Relaxed structures: I4/m Nb4N5(100) on Fddd TiSi2(010)

2 cells of Nb4N5(100) on 3 of TiSi2(010), with [011] along [30-1]; the film is strained by +4.4% and −0.5% in the plane and −0.8% along its normal. The learned potential PET-MAD placed the film on the substrate, for up to three pairs of terminations. DFT then relaxed up to 6 Å on each side of the interface, with the rest of the substrate held and the rest of the film rigid, and the same atoms of each slab alone.

The interface (40 N, 32 Nb, 36 Si and 18 Ti atoms), relaxed in r2SCAN+rVV10:
126
Lattice="7.1659 4.2541 0 -7.1659 4.2541 0 0 0 38.4" pbc="T T F"
Si -1.204 2.115 6.582
Si -3.593 6.37 6.582
Si 1.184 6.37 6.582
Ti -7.161 4.252 7.115
Ti -2.383 4.252 7.115
Ti 2.394 4.252 7.115
Si -3.583 2.13 7.857
Si 1.194 2.13 7.857
Si -1.194 6.384 7.857
Si -4.775 4.255 8.261
Si 0.002 4.255 8.261
Si 4.779 4.255 8.261
Ti -1.197 2.128 9.189
Ti 3.581 2.128 9.189
Ti 1.192 6.383 9.189
Si -0.001 0.001 9.872
Si -2.389 4.255 9.872
Si 2.388 4.255 9.872
Si 1.191 2.126 10.429
Si -1.198 6.38 10.429
Si 3.579 6.38 10.429
Ti -4.777 4.255 11.162
Ti 0 4.255 11.162
Ti 4.777 4.255 11.162
Si -1.194 2.127 11.886
Si 3.583 2.127 11.886
Si 1.194 6.381 11.886
Si 0 0 12.508
Si -2.389 4.254 12.508
Si 2.389 4.254 12.508
Ti 1.2 2.113 13.241
Ti -1.201 6.402 13.294
Ti 3.588 6.372 13.273
Si 0.001 4.247 13.792
Si -4.76 4.259 13.927
Si 4.764 4.257 14.011
Si -1.197 2.107 14.539
Si 1.197 6.389 14.529
Si 3.578 2.139 14.554
Ti 7.144 4.244 15.336
Ti -2.378 4.271 15.269
Ti 2.402 4.259 15.327
Si -3.526 2.115 16.039
Si 1.221 2.098 15.973
Si -1.288 6.435 16.149
Si 0.058 4.263 16.178
Si -4.806 4.198 16.489
Si 4.552 4.289 17.032
Ti -1.124 2.128 17.251
Ti -3.708 6.295 17.367
Ti 1.265 6.322 17.365
Si -2.664 4.032 17.826
Si -0.258 8.35 18.127
Si -0.249 4.282 18.422
N 2.422 2.089 19.093
N 2.261 6.317 19.138
Nb -4.836 4.243 19.316
Nb 2.365 4.173 19.254
Nb 0.344 2.048 19.943
N -6.806 4.224 20.044
Nb 0.228 6.344 20.04
N 0.433 4.178 20.142
Nb 5.388 4.19 20.301
Nb -1.756 4.207 20.494
N -1.866 2.048 20.573
N -1.936 6.362 20.589
N 3.287 4.228 21.144
Nb 3.011 2.096 21.206
N -3.845 4.18 21.173
Nb 2.991 6.311 21.162
N 1.052 2.066 21.932
N 1.055 6.346 21.939
N -1.228 4.199 22.543
N 5.926 4.209 22.492
Nb -0.969 2.046 22.588
Nb -1.026 6.364 22.623
N -3.211 2.079 23.161
N -3.2 6.33 23.191
Nb -3.281 4.199 23.381
Nb 3.895 4.212 23.37
Nb 1.848 2.075 23.844
Nb 1.85 6.341 23.851
N -5.473 4.208 23.99
N 1.696 4.208 23.994
N -0.26 2.08 24.635
Nb -0.512 4.201 24.599
Nb 6.654 4.201 24.599
N -0.26 6.334 24.635
N -2.502 4.206 25.289
N 4.664 4.206 25.289
N 2.419 2.083 25.939
N 2.419 6.338 25.939
Nb -4.502 4.214 25.972
Nb 2.664 4.214 25.972
N -6.766 4.217 26.595
N 0.4 4.217 26.595
Nb 0.311 2.081 26.754
Nb 0.311 6.335 26.754
Nb -1.736 4.21 27.234
Nb 5.43 4.21 27.234
N -1.798 2.081 27.255
N -1.798 6.335 27.255
Nb 3.341 2.084 27.894
Nb 3.341 6.338 27.894
N -3.782 4.213 28.037
N 3.384 4.213 28.037
N 1.166 2.078 28.671
N 1.166 6.332 28.671
Nb -0.956 2.083 29.33
Nb -0.956 6.337 29.33
N -1.069 4.21 29.38
N 6.097 4.21 29.38
N -3.166 2.088 30.011
N -3.166 6.342 30.011
Nb 1.854 2.085 30.444
Nb -3.153 4.218 30.433
Nb 4.013 4.218 30.433
Nb 1.854 6.339 30.444
N -5.225 4.213 30.923
N 1.941 4.213 30.923
Nb -0.257 4.212 31.192
Nb 6.909 4.212 31.192
N -0.062 2.086 31.303
N -0.062 6.34 31.303
N -2.087 4.218 31.927
N 5.079 4.218 31.927

The strained slab of I4/m Nb4N5(100) alone (40 N and 32 Nb atoms), relaxed in r2SCAN+rVV10:
72
Lattice="7.1659 4.2541 0 -7.1659 4.2541 0 0 0 25.92" pbc="T T F"
N 2.233 2.172 6.539
N 2.233 6.426 6.539
Nb -4.995 4.299 6.854
Nb 2.17 4.299 6.855
N -6.979 4.298 7.14
N 0.187 4.298 7.142
Nb 0.322 2.171 7.54
Nb 0.322 6.425 7.54
N -1.885 2.171 7.798
N -1.885 6.425 7.797
Nb -1.688 4.298 8.036
Nb 5.478 4.298 8.036
Nb 3.181 2.172 8.556
N -3.927 4.299 8.563
N 3.241 4.299 8.562
Nb 3.181 6.428 8.556
N 0.998 2.173 9.318
N 0.998 6.426 9.318
N -1.211 4.297 9.97
N 5.956 4.298 9.97
Nb -1.233 2.171 10.056
Nb -1.233 6.426 10.056
N -3.236 2.17 10.69
N -3.236 6.425 10.69
Nb -3.337 4.297 10.754
Nb 3.83 4.297 10.754
Nb 1.843 2.173 11.196
Nb 1.843 6.427 11.196
N -5.48 4.3 11.365
N 1.686 4.3 11.365
N -0.286 2.172 12.033
Nb -0.539 4.293 11.997
Nb 6.627 4.293 11.997
N -0.286 6.426 12.033
N -2.529 4.298 12.687
N 4.637 4.298 12.687
N 2.392 2.176 13.337
N 2.392 6.43 13.337
Nb -4.528 4.306 13.37
Nb 2.638 4.306 13.37
N -6.793 4.309 13.993
N 0.373 4.309 13.993
Nb 0.285 2.173 14.152
Nb 0.285 6.427 14.152
Nb -1.763 4.302 14.632
Nb 5.403 4.302 14.632
N -1.825 2.173 14.653
N -1.825 6.428 14.653
Nb 3.314 2.176 15.292
Nb 3.314 6.431 15.292
N -3.809 4.305 15.435
N 3.357 4.305 15.435
N 1.139 2.17 16.069
N 1.139 6.424 16.069
Nb -0.983 2.176 16.728
Nb -0.983 6.43 16.728
N -1.096 4.302 16.778
N 6.07 4.302 16.778
N -3.192 2.18 17.408
N -3.192 6.434 17.408
Nb 1.828 2.177 17.842
Nb -3.18 4.311 17.831
Nb 3.986 4.311 17.831
Nb 1.828 6.431 17.842
N -5.252 4.305 18.321
N 1.914 4.305 18.321
Nb -0.284 4.304 18.59
Nb 6.882 4.304 18.59
N -0.089 2.178 18.701
N -0.089 6.432 18.701
N -2.113 4.31 19.325
N 5.053 4.31 19.325

The interface (40 N, 32 Nb, 36 Si and 18 Ti atoms), relaxed in r2SCAN+rVV10:
126
Lattice="7.1659 4.2541 0 -7.1659 4.2541 0 0 0 38.4" pbc="T T F"
Si -1.204 2.115 6.763
Si -3.593 6.37 6.763
Si 1.184 6.37 6.763
Ti -7.161 4.252 7.296
Ti -2.383 4.252 7.296
Ti 2.394 4.252 7.296
Si -3.583 2.13 8.038
Si 1.194 2.13 8.038
Si -1.194 6.384 8.038
Si -4.775 4.255 8.442
Si 0.002 4.255 8.442
Si 4.779 4.255 8.442
Ti -1.197 2.128 9.37
Ti 3.581 2.128 9.37
Ti 1.192 6.383 9.37
Si -0.001 0.001 10.053
Si -2.389 4.255 10.053
Si 2.388 4.255 10.053
Si 1.191 2.126 10.61
Si -1.198 6.38 10.61
Si 3.579 6.38 10.61
Ti -4.777 4.255 11.343
Ti 0 4.255 11.343
Ti 4.777 4.255 11.343
Si -1.194 2.127 12.068
Si 3.583 2.127 12.068
Si 1.194 6.381 12.068
Si 0 0 12.689
Si -2.389 4.254 12.689
Si 2.389 4.254 12.689
Ti -1.195 6.374 13.428
Ti -3.594 2.139 13.47
Ti 1.194 2.127 13.469
Si 4.781 4.241 14.016
Si -0.021 4.253 14.14
Si -4.779 4.261 14.153
Si -3.562 6.362 14.724
Si 1.163 6.391 14.711
Si -1.192 2.126 14.751
Ti 2.392 4.253 15.369
Ti -2.413 4.239 15.546
Ti 7.155 4.249 15.564
Si 1.262 2.136 16.148
Si -1.226 6.331 16.15
Si -3.673 2.192 16.312
Si 4.692 4.372 16.447
Si 0.014 4.202 16.777
Si -4.832 4.257 16.949
Ti -0.982 2.01 17.569
Ti 3.569 2.21 17.629
Ti 0.95 6.374 17.567
Si 2.622 4.683 17.826
Si 5.722 3.616 18.309
Si -2.476 4.005 18.324
N -4.253 4.463 18.713
N 2.622 3.502 19.053
N 0.166 1.986 19.388
Nb 0.498 4.124 19.544
Nb -6.343 4.278 19.537
N 0.564 6.335 19.536
N -1.709 4.183 20.009
N 5.491 4.137 20.074
Nb -1.763 1.974 20.421
Nb -1.648 6.228 20.421
Nb -3.789 4.135 20.882
Nb 3.466 4.104 20.91
N 3.271 6.242 20.922
N -3.788 6.221 21.084
Nb 1.058 2.022 21.515
Nb 1.09 6.25 21.532
N -5.882 4.122 21.613
N 1.281 4.131 21.554
N -0.926 2.022 22.265
N -0.905 6.257 22.306
N -3.163 4.116 22.937
N 4.015 4.11 22.944
Nb -2.962 1.984 22.99
Nb -2.884 6.232 22.996
N 1.966 1.997 23.538
N 2.015 6.246 23.568
Nb -5.286 4.128 23.694
Nb 1.869 4.11 23.707
Nb -0.137 1.992 24.199
Nb -0.096 6.242 24.224
N -0.242 4.112 24.379
N 6.924 4.112 24.379
N -2.26 1.991 25.034
Nb -2.513 4.112 24.997
Nb 4.653 4.112 24.997
N -2.26 6.245 25.034
N -4.503 4.117 25.688
N 2.663 4.117 25.688
N 0.418 1.994 26.337
N 0.418 6.248 26.337
Nb -6.502 4.125 26.371
Nb 0.664 4.125 26.371
N -1.602 4.121 26.987
N 5.564 4.121 26.987
Nb -1.704 1.996 27.134
Nb -1.704 6.25 27.134
Nb -3.719 4.122 27.645
Nb 3.447 4.122 27.645
N -3.783 6.247 27.676
N 3.383 6.247 27.676
Nb 1.348 1.996 28.306
Nb 1.348 6.25 28.306
N -5.868 4.122 28.408
N 1.298 4.122 28.408
N -0.871 1.989 29.035
N -0.871 6.243 29.035
Nb -3.047 1.993 29.792
N -3.064 4.119 29.822
N 4.102 4.119 29.822
Nb -3.047 6.247 29.792
Nb -5.305 4.121 30.307
Nb 1.861 4.121 30.307
N 2.001 1.994 30.518
N 2.001 6.248 30.518
Nb -0.165 1.991 30.803
Nb -0.165 6.245 30.803
N -0.061 4.119 31.163
N -0.061 8.373 31.163
Nb -2.017 4.124 31.542
Nb 5.148 4.124 31.542
N -2.08 1.997 31.773
N -2.08 6.251 31.773

The strained slab of I4/m Nb4N5(100) alone (40 N and 32 Nb atoms), relaxed in r2SCAN+rVV10:
72
Lattice="7.1659 4.2541 0 -7.1659 4.2541 0 0 0 25.92" pbc="T T F"
N -4.67 3.738 6.598
N 2.496 3.738 6.598
N 0.452 1.611 7.158
N 0.452 5.865 7.158
Nb 0.657 3.739 7.293
Nb 0.657 7.993 7.293
N -1.519 3.739 7.606
N 5.647 3.739 7.606
Nb -1.438 1.611 8.037
Nb -1.438 5.865 8.037
Nb -3.586 3.739 8.078
Nb 3.58 3.739 8.078
N -3.626 5.866 8.556
N 3.539 5.865 8.556
N -5.722 3.738 9.144
N 1.444 3.738 9.144
Nb 1.375 1.611 9.175
Nb 1.375 5.866 9.175
N -0.807 1.611 9.838
N -0.807 5.865 9.838
N -3.064 3.739 10.466
N 4.102 3.739 10.466
Nb -3.037 5.866 10.647
Nb 4.129 5.866 10.647
N 2.176 1.612 11.276
Nb -5.091 3.739 11.263
Nb 2.075 3.739 11.263
N 2.176 5.866 11.276
Nb 0.066 1.612 11.687
Nb 0.066 5.867 11.687
N -0.067 3.736 11.931
N -0.067 7.99 11.931
N -2.085 1.615 12.586
Nb -2.338 3.736 12.55
Nb 4.828 3.736 12.55
N -2.085 5.869 12.586
N -4.327 3.741 13.24
N 2.838 3.741 13.24
N 0.593 1.619 13.89
Nb 0.839 3.749 13.923
N 0.593 5.873 13.89
Nb 0.839 8.003 13.923
N -1.427 3.745 14.54
N 5.739 3.745 14.54
Nb -1.529 1.62 14.687
Nb -1.529 5.874 14.687
Nb -3.544 3.746 15.197
Nb 3.622 3.746 15.197
N -3.608 5.872 15.229
N 3.558 5.872 15.229
Nb 1.523 1.621 15.859
Nb 1.523 5.875 15.859
N -5.693 3.747 15.961
N 1.473 3.747 15.961
N -0.696 1.613 16.587
N -0.696 5.867 16.587
Nb -2.872 5.871 17.345
Nb 4.294 5.871 17.345
N -2.889 3.743 17.375
N 4.277 3.743 17.375
Nb -5.13 3.745 17.86
Nb 2.036 3.745 17.86
N 2.176 1.618 18.071
N 2.176 5.872 18.071
Nb 0.01 1.615 18.356
Nb 0.01 5.87 18.356
N 0.114 3.743 18.716
N 0.114 7.997 18.716
Nb -1.842 3.748 19.095
Nb 5.323 3.748 19.095
N -1.905 1.621 19.326
N -1.905 5.875 19.326

The interface (40 N, 32 Nb, 36 Si and 18 Ti atoms), relaxed in r2SCAN+rVV10:
126
Lattice="7.1659 4.2541 0 -7.1659 4.2541 0 0 0 38.4" pbc="T T F"
Si -1.204 2.115 6.513
Si -3.593 6.37 6.513
Si 1.184 6.37 6.513
Ti -7.161 4.252 7.046
Ti -2.383 4.252 7.046
Ti 2.394 4.252 7.046
Si -3.583 2.13 7.788
Si 1.194 2.13 7.788
Si -1.194 6.384 7.788
Si -4.775 4.255 8.192
Si 0.002 4.255 8.192
Si 4.779 4.255 8.192
Ti -1.197 2.128 9.12
Ti 3.581 2.128 9.12
Ti 1.192 6.383 9.12
Si -0.001 0.001 9.803
Si -2.389 4.255 9.803
Si 2.388 4.255 9.803
Si 1.191 2.126 10.36
Si -1.198 6.38 10.36
Si 3.579 6.38 10.36
Ti -4.777 4.255 11.093
Ti 0 4.255 11.093
Ti 4.777 4.255 11.093
Si -1.194 2.127 11.818
Si 3.583 2.127 11.818
Si 1.194 6.381 11.818
Si 0 0 12.439
Si -2.389 4.254 12.439
Si 2.389 4.254 12.439
Ti -3.593 2.136 13.177
Ti 1.198 2.13 13.182
Ti -1.193 6.372 13.207
Si 4.757 4.264 13.768
Si 0.018 4.25 13.94
Si -4.784 4.259 13.888
Si -1.202 2.12 14.401
Si -3.596 6.366 14.478
Si 1.168 6.387 14.467
Ti -0.003 0.02 15.299
Ti -2.374 4.254 15.271
Ti 2.381 4.262 15.281
Si -3.659 2.208 15.911
Si 1.189 2.157 15.898
Si 4.793 4.057 16.139
Si -1.123 6.298 16.097
Si -4.764 4.316 16.465
Si 0.071 4.227 16.663
Ti -1.284 2.076 17.027
Ti 1.222 6.446 17.263
Ti 3.508 2.155 17.499
Si -2.661 4.047 17.906
Si 3.749 5.049 17.938
Si 6.44 4.081 18.078
N 1.944 2.15 18.989
Nb 1.611 4.165 19.008
Nb -5.308 4.381 19.145
N 1.516 6.434 19.196
Nb -1.011 2.242 19.817
N 6.92 4.393 19.778
Nb -0.643 6.245 19.818
N -0.436 4.264 19.876
N -2.562 6.491 20.378
N -2.813 2.134 20.506
Nb 2.826 2.2 21.047
N 2.268 4.247 21.074
N -4.754 4.325 21.102
Nb 2.467 6.383 21.099
N 0.281 2.167 21.659
N 0.29 6.413 21.704
Nb 0.207 4.194 21.935
Nb -6.942 4.375 21.871
Nb -1.862 2.153 22.424
Nb -1.78 6.42 22.392
N -1.956 4.301 22.587
N 5.255 4.282 22.575
N 3.244 2.17 23.178
Nb -4.195 4.303 23.157
Nb 2.951 4.274 23.179
N 3.185 6.41 23.188
N -6.191 4.298 23.851
N 0.984 4.275 23.874
N -1.245 2.162 24.508
Nb -0.999 4.292 24.542
Nb 6.167 4.292 24.542
N -1.245 6.416 24.508
N -3.264 4.295 25.165
N 3.902 4.295 25.165
Nb -3.352 2.159 25.323
Nb -3.352 6.413 25.323
Nb -5.398 4.294 25.801
Nb 1.768 4.294 25.801
N 1.678 2.152 25.956
N 1.678 6.406 25.956
Nb -0.593 2.152 26.575
N -0.34 4.285 26.612
N 6.826 4.285 26.612
Nb -0.593 6.406 26.575
N -2.559 2.152 27.246
N -2.559 6.406 27.246
Nb 2.619 2.154 27.952
N -4.764 4.282 27.997
N 2.402 4.282 27.997
Nb 2.619 6.408 27.952
N 0.361 2.154 28.541
N 0.361 6.408 28.541
Nb -6.882 4.285 28.645
Nb 0.284 4.285 28.645
Nb -1.743 2.156 29.198
Nb -1.743 6.41 29.198
N -1.842 4.284 29.318
N 5.324 4.284 29.318
N 3.26 2.155 30.006
N 3.26 6.409 30.006
Nb -4.366 4.281 30.156
Nb 2.8 4.281 30.156
N -6.169 4.28 30.723
N 0.996 4.28 30.723
Nb -1.059 4.28 31.16
Nb 6.106 4.28 31.16
N -1.139 2.153 31.356
N -1.139 6.407 31.356
Nb -3.076 2.159 31.797
Nb -3.076 6.413 31.797
N -3.155 4.281 32.006
N 4.011 4.281 32.006

The strained slab of I4/m Nb4N5(100) alone (40 N and 32 Nb atoms), relaxed in r2SCAN+rVV10:
72
Lattice="7.1659 4.2541 0 -7.1659 4.2541 0 0 0 25.92" pbc="T T F"
N 1.617 2.168 6.472
N 1.617 6.423 6.472
Nb -5.625 4.296 6.694
Nb 1.541 4.296 6.694
N -0.371 4.296 7.028
N 6.799 4.296 7.034
Nb -0.606 2.172 7.348
Nb -0.606 6.42 7.348
N -2.588 2.17 7.748
N -2.588 6.423 7.748
Nb 2.796 2.169 8.425
Nb 2.796 6.423 8.425
N -4.825 4.296 8.494
N 2.341 4.296 8.494
N 0.339 2.168 9.207
N 0.339 6.424 9.207
Nb -6.981 4.296 9.278
Nb 0.184 4.296 9.272
Nb -1.816 2.168 9.765
Nb -1.816 6.424 9.765
N -1.917 4.296 9.987
N 5.248 4.296 9.986
Nb -4.176 4.296 10.54
Nb 2.988 4.296 10.54
N 3.238 2.169 10.562
N 3.238 6.423 10.562
N -6.179 4.296 11.273
N 0.986 4.296 11.272
N -1.236 2.168 11.905
Nb -0.99 4.298 11.939
Nb 6.176 4.298 11.939
N -1.236 6.422 11.905
N -3.255 4.302 12.562
N 3.911 4.302 12.562
Nb -3.343 2.165 12.72
Nb -3.343 6.419 12.72
Nb -5.389 4.3 13.198
Nb 1.777 4.3 13.198
N 1.687 2.158 13.353
N 1.687 6.412 13.353
Nb -0.584 2.159 13.972
N -0.331 4.292 14.009
N 6.835 4.292 14.009
Nb -0.584 6.413 13.972
N -2.55 2.159 14.643
N -2.55 6.413 14.643
Nb 2.627 2.16 15.349
Nb 2.627 6.414 15.349
N -4.755 4.289 15.394
N 2.411 4.289 15.394
N 0.37 2.161 15.938
N 0.37 6.415 15.938
Nb -6.873 4.291 16.042
Nb 0.293 4.291 16.042
Nb -1.734 2.163 16.596
Nb -1.734 6.417 16.596
N -1.833 4.29 16.715
N 5.333 4.29 16.715
N 3.269 2.161 17.403
N 3.269 6.415 17.403
Nb -4.357 4.288 17.553
Nb 2.808 4.288 17.553
N -6.16 4.286 18.12
N 1.005 4.286 18.12
Nb -1.05 4.287 18.558
Nb 6.115 4.287 18.558
N -1.13 2.16 18.753
N -1.13 6.414 18.753
Nb -3.067 2.166 19.194
Nb -3.067 6.42 19.194
N -3.146 4.288 19.403
N 4.02 4.288 19.403
